Relaxed crystal structures

KCrF6 (R-3), relaxed in r2SCAN:
{"group": "R-3", "cell": {"a": 7.296, "c": 7.154}, "sites": [["Cr", "3a", 0, 0, 0], ["K", "3b", 0, 0, 0.5], ["F", "18f", 0.1529, 0.2228, 0.1434]]}

K3CrS4 (Fmm2), relaxed in r2SCAN:
{"group": "Fmm2", "cell": {"a": 9.703, "b": 11.766, "c": 7.758}, "sites": [["K", "4a", 0, 0, 0], ["K", "8b", 0.25, 0.25, 0.0821], ["Cr", "4a", 0, 0, 0.496], ["S", "8c", 0, 0.1536, 0.3448], ["S", "8d", 0.1757, 0, 0.6571]]}

KCrO2Cl2 (P-1), relaxed in r2SCAN:
{"group": "P-1", "cell": {"a": 8.604, "b": 8.545, "c": 8.142, "alpha": 65.43, "beta": 52.95, "gamma": 79.55}, "sites": [["Cr", "1a", 0, 0, 0], ["K", "1d", 0.5, 0, 0], ["K", "1c", 0, 0.5, 0], ["K", "1e", 0.5, 0.5, 0], ["Cl", "2i", 0.2422, 0.2097, 0.8512], ["Cl", "2i", 0.7696, 0.2106, 0.0496], ["O", "2i", 0.9288, 0.9432, 0.2963], ["Cr", "2i", 0.8913, 0.7804, 0.5192], ["Cl", "2i", 0.1595, 0.7498, 0.4952], ["O", "2i", 0.7294, 0.8127, 0.7424], ["O", "2i", 0.8253, 0.6052, 0.5474]]}

K4Cr3O6Cl7 (P-1), relaxed in r2SCAN:
{"group": "P-1", "cell": {"a": 8.911, "b": 9.416, "c": 8.357, "alpha": 56.34, "beta": 64.18, "gamma": 88.37}, "sites": [["Cr", "1a", 0, 0, 0], ["Cl", "1e", 0.5, 0.5, 0], ["K", "2i", 0.4102, 0.2072, -0.0206], ["K", "2i", 0.7827, 0.3704, 0.0792], ["Cl", "2i", 0.2866, 0.9686, 0.8777], ["Cl", "2i", 0.1194, 0.2955, 0.8537], ["O", "2i", 0.9803, 0.9196, 0.279], ["Cr", "2i", 0.9805, 0.7713, 0.5104], ["Cl", "2i", 0.2508, 0.8009, 0.4378], ["O", "2i", 0.8789, 0.7996, 0.6962], ["O", "2i", 0.9036, 0.5742, 0.6097]]}

K4Cr3O6Br7 (P-1), relaxed in r2SCAN:
{"group": "P-1", "cell": {"a": 10.096, "b": 9.668, "c": 8.349, "alpha": 59.67, "beta": 57.51, "gamma": 94.95}, "sites": [["Cr", "1a", 0, 0, 0], ["Br", "1e", 0.5, 0.5, 0], ["K", "2i", 0.425, 0.2792, 0.8605], ["K", "2i", 0.7383, 0.3453, 0.1036], ["Br", "2i", 0.3178, 1.0622, 0.7063], ["Br", "2i", 0.1293, 0.3359, 0.81], ["O", "2i", 1.0217, 0.933, 0.2423], ["Cr", "2i", 1.0007, 0.7928, 0.4865], ["Br", "2i", 0.2833, 0.8772, 0.3645], ["O", "2i", 0.881, 0.7971, 0.7048], ["O", "2i", 0.9245, 0.5879, 0.5985]]}

K4Cr3O6Cl7 (P-1), relaxed in r2SCAN:
{"group": "P-1", "cell": {"a": 8.447, "b": 8.788, "c": 9.899, "alpha": 69.61, "beta": 73.98, "gamma": 91.75}, "sites": [["Cr", "1a", 0, 0, 0], ["Cl", "1e", 0.5, 0.5, 0], ["K", "2i", 0.3735, 0.1349, 0.1622], ["K", "2i", 0.149, 0.5482, 0.1385], ["Cl", "2i", 0.2721, 0.9351, 0.9853], ["Cl", "2i", 0.0656, 0.2382, 0.0466], ["O", "2i", 0.9292, 0.8733, 0.2151], ["Cr", "2i", -0.0199, 0.8016, 0.3719], ["Cl", "2i", 0.7575, 0.7207, 0.566], ["O", "2i", 0.0979, 0.937, 0.3831], ["O", "2i", 0.0734, 0.6475, 0.3743]]}

K4Cr3O6Cl7 (C2/m), relaxed in r2SCAN:
{"group": "C2/m", "cell": {"a": 15.413, "b": 9.332, "c": 7.272, "beta": 101.21}, "sites": [["Cr", "2a", 0, 0, 0], ["Cl", "2d", 0, 0.5, 0.5], ["K", "8j", 0.1036, 0.2471, 0.4074], ["Cl", "4i", 0.9475, 0, 0.2821], ["Cl", "4g", 0, 0.25, 0], ["O", "4i", 0.123, 0, 0.139], ["Cr", "4i", 0.2309, 0, 0.2054], ["O", "8j", 0.2599, 0.1397, 0.3284], ["Cl", "4i", 0.2906, 0, -0.0343]]}
